Relaxed point defects in YHf2N3 (P-3m1)

Each is one defect in a periodic cell, named by the atoms that it adds and removes. Nearby atoms may have rearranged, and its site needn't be the most stable one. Unless it was free, the lattice is the bulk crystal's, which may come from another functional.

Tc in place of one Y atom (Hf18N27TcY8), relaxed in r2SCAN:
54
Lattice="9.7859 0 0 -4.8929 8.4748 0 4.8929 2.8249 8.0901" pbc="T T T"
Tc 0 0 0
Y 3.196 0 0
Y 6.59 0 0
Y -1.598 2.768 0
Y 1.598 2.768 0
Y 4.893 2.825 -0.001
Y 0 5.65 0.001
Y -3.295 5.707 0
Y 3.295 5.707 0
N 1.601 0.924 1.52
N 4.893 0.927 1.501
N 8.185 0.924 1.52
N 0 3.755 1.517
N 3.249 3.774 1.501
N 6.537 3.774 1.501
N -1.641 6.598 1.517
N 1.641 6.598 1.517
N 4.893 6.626 1.52
Hf 3.285 1.897 2.749
Hf 6.5 1.897 2.749
Hf 9.786 1.851 2.731
Hf 1.637 4.705 2.729
Hf 4.893 4.681 2.749
Hf 8.149 4.705 2.729
Hf 0 7.54 2.729
Hf 3.29 7.549 2.731
Hf 6.496 7.549 2.731
N 1.63 2.826 4.045
N 4.893 2.825 4.035
N 8.156 2.826 4.045
N 0 5.65 4.045
N 3.26 5.65 4.045
N 6.526 5.65 4.045
N -1.63 8.473 4.045
N 1.63 8.473 4.045
N 4.893 8.475 4.055
Hf 4.893 6.619 5.341
Hf 3.285 9.403 5.341
Hf 6.5 9.403 5.341
Hf 3.29 3.75 5.359
Hf 6.496 3.75 5.359
Hf 9.786 3.76 5.361
Hf 1.637 6.595 5.361
Hf 8.149 6.595 5.361
Hf 0 9.449 5.359
N 4.893 4.673 6.571
N 8.144 4.702 6.573
N 11.427 4.702 6.573
N 3.249 7.526 6.589
N 6.537 7.526 6.589
N 9.786 7.545 6.573
N 1.601 10.376 6.571
N 4.893 10.373 6.589
N 8.185 10.376 6.571

Tc in place of one Hf atom (Hf17N27TcY9), relaxed in r2SCAN:
54
Lattice="9.7859 0 0 -4.8929 8.4748 0 4.8929 2.8249 8.0901" pbc="T T T"
Y 9.786 0.013 0.032
Y 1.62 2.819 0.032
Y 4.893 2.826 0.002
Y 8.166 2.819 0.032
Y 3.263 5.649 0.002
Y 6.523 5.649 0.002
N 1.673 0.918 1.512
N 8.113 0.918 1.512
N 4.893 0.954 1.524
N 0 3.815 1.512
N 3.254 3.762 1.526
N 6.532 3.762 1.526
N -1.642 6.585 1.524
N 1.642 6.585 1.524
N 4.893 6.601 1.526
Hf 3.224 1.878 2.728
Hf 6.562 1.878 2.728
Hf 1.607 4.678 2.728
Hf 4.893 4.708 2.74
Hf 8.178 4.678 2.728
Hf 0 7.533 2.746
Hf 3.277 7.569 2.728
Hf 6.509 7.569 2.728
Tc 9.786 1.883 2.807
N 4.893 2.813 4.045
N 0 5.641 4.035
N 3.252 5.656 4.045
N 6.534 5.656 4.045
N -1.639 8.479 4.035
N 1.639 8.479 4.035
N 1.693 2.861 4.062
N 8.093 2.861 4.062
N 4.893 8.403 4.062
Hf 9.786 3.742 5.306
Hf 3.283 9.429 5.306
Hf 6.503 9.429 5.306
Hf 3.282 3.778 5.384
Hf 6.504 3.778 5.384
Hf 1.64 6.587 5.355
Hf 4.893 6.568 5.384
Hf 8.146 6.587 5.355
Hf 0 9.426 5.355
N 4.893 4.708 6.588
N 8.155 4.702 6.567
N 11.416 4.702 6.567
N 3.267 7.537 6.567
N 6.519 7.537 6.567
N 9.786 7.533 6.559
N 1.637 10.361 6.567
N 4.893 10.358 6.556
N 8.149 10.361 6.567
Y 8.164 2.82 8.061
Y 11.408 2.82 8.061
Y 4.893 8.485 8.061

Tc in place of one N atom (Hf18N26TcY9), relaxed in r2SCAN:
54
Lattice="9.7859 0 0 -4.8929 8.4748 0 4.8929 2.8249 8.0901" pbc="T T T"
Y 3.272 0.011 0.002
Y 6.523 0.011 0.002
Y 1.645 2.828 0.002
Y 4.897 2.827 0.002
Y 8.15 2.828 0.002
Y 3.271 5.644 0.002
Y 6.524 5.644 0.002
Y 4.898 8.477 0.054
N 1.693 0.977 1.468
N 4.898 0.961 1.523
N 8.103 0.977 1.468
N 0.005 3.817 1.477
N 3.281 3.761 1.523
N 6.514 3.761 1.523
N 4.898 6.528 1.468
N -1.585 6.57 1.477
N 1.595 6.57 1.477
Hf 3.249 1.876 2.74
Hf 6.546 1.876 2.74
Hf 9.79 1.991 2.664
Hf 1.638 4.71 2.728
Hf 4.898 4.73 2.74
Hf 8.158 4.71 2.729
Hf 0.005 7.538 2.728
Hf 3.176 7.484 2.664
Hf 6.62 7.483 2.664
N 4.898 2.828 4.049
N 1.673 2.893 4.046
N 8.122 2.893 4.046
N 3.228 5.587 4.046
N 6.567 5.587 4.046
N 0.005 5.652 4.044
N -1.551 8.477 4.046
N 1.56 8.477 4.046
Tc 4.898 8.478 4.057
Hf 9.79 3.747 5.354
Hf 3.265 3.77 5.364
Hf 6.53 3.77 5.365
Hf 4.897 6.478 5.43
Hf 1.654 6.605 5.354
Hf 8.141 6.605 5.354
Hf 0.005 9.417 5.364
Hf 3.166 9.477 5.43
Hf 6.629 9.477 5.43
N 4.898 4.662 6.618
N 8.174 4.719 6.569
N 11.407 4.719 6.569
N 3.208 7.502 6.625
N 6.587 7.502 6.625
N 9.791 7.519 6.569
N 1.593 10.385 6.618
N 4.898 10.428 6.625
N 8.202 10.385 6.618
Y 4.898 8.477 8.034
